Relaxed point defects in MgMoN2 (P63/mmc)

Each is one defect in a periodic cell, named by the atoms that it adds and removes. Nearby atoms may have rearranged, and its site needn't be the most stable one. Unless it was free, the lattice is the bulk crystal's, which may come from another functional.

One interstitial H atom (HMg14Mo14N28), relaxed in r2SCAN with the lattice free:
57
Lattice="5.8435 5.0607 0 1.4609 -7.591 0 0 0 -10.5204" pbc="T T T"
Mg 0 0.001 -10.517
N 1.463 -5.878 -9.168
N 2.922 -3.373 -9.158
N 5.821 -3.384 -9.168
N 1.482 -0.856 -9.168
N 4.378 -0.841 -9.161
N 2.926 1.691 -9.161
N 5.845 1.682 -9.161
Mo 1.463 -4.209 -7.873
Mo 4.376 -4.219 -7.873
Mo 2.928 -1.691 -7.873
Mo 5.8 -1.659 -7.873
H 0 0.001 -7.873
Mo 4.383 0.844 -7.873
Mo 1.506 0.869 -7.873
Mo 5.843 3.323 -7.873
N 1.463 -5.878 -6.578
N 2.922 -3.373 -6.588
N 5.821 -3.384 -6.578
N 1.482 -0.856 -6.578
N 4.378 -0.841 -6.586
N 2.926 1.691 -6.586
N 5.845 1.682 -6.586
Mg 2.92 -5.055 -5.225
Mg 1.466 -2.529 -5.225
Mg 4.381 -2.534 -5.225
Mg 0 0.001 -5.229
Mg 2.922 -0.001 -5.223
Mg 5.846 0.002 -5.223
Mg 4.381 2.532 -5.223
N 1.461 -4.214 -3.899
N 4.382 -4.218 -3.899
N 2.924 -1.687 -3.899
N 5.844 -1.686 -3.9
N 1.461 0.844 -3.9
N 4.383 0.844 -3.901
N 5.844 3.375 -3.9
Mo 1.461 -5.903 -2.613
Mo 2.922 -3.373 -2.613
Mo 5.844 -3.373 -2.613
Mo 1.462 -0.843 -2.613
Mo 4.384 -0.843 -2.613
Mo 2.921 1.687 -2.613
Mo 5.844 1.689 -2.613
N 1.461 -4.214 -1.327
N 4.382 -4.218 -1.327
N 2.924 -1.687 -1.327
N 5.844 -1.686 -1.325
N 1.461 0.844 -1.325
N 4.383 0.844 -1.325
N 5.844 3.375 -1.325
Mg 2.92 -5.055 -0.001
Mg 1.466 -2.529 -0.001
Mg 4.381 -2.534 -0.001
Mg 2.922 -0.001 -0.003
Mg 5.846 0.002 -0.003
Mg 4.381 2.532 -0.003
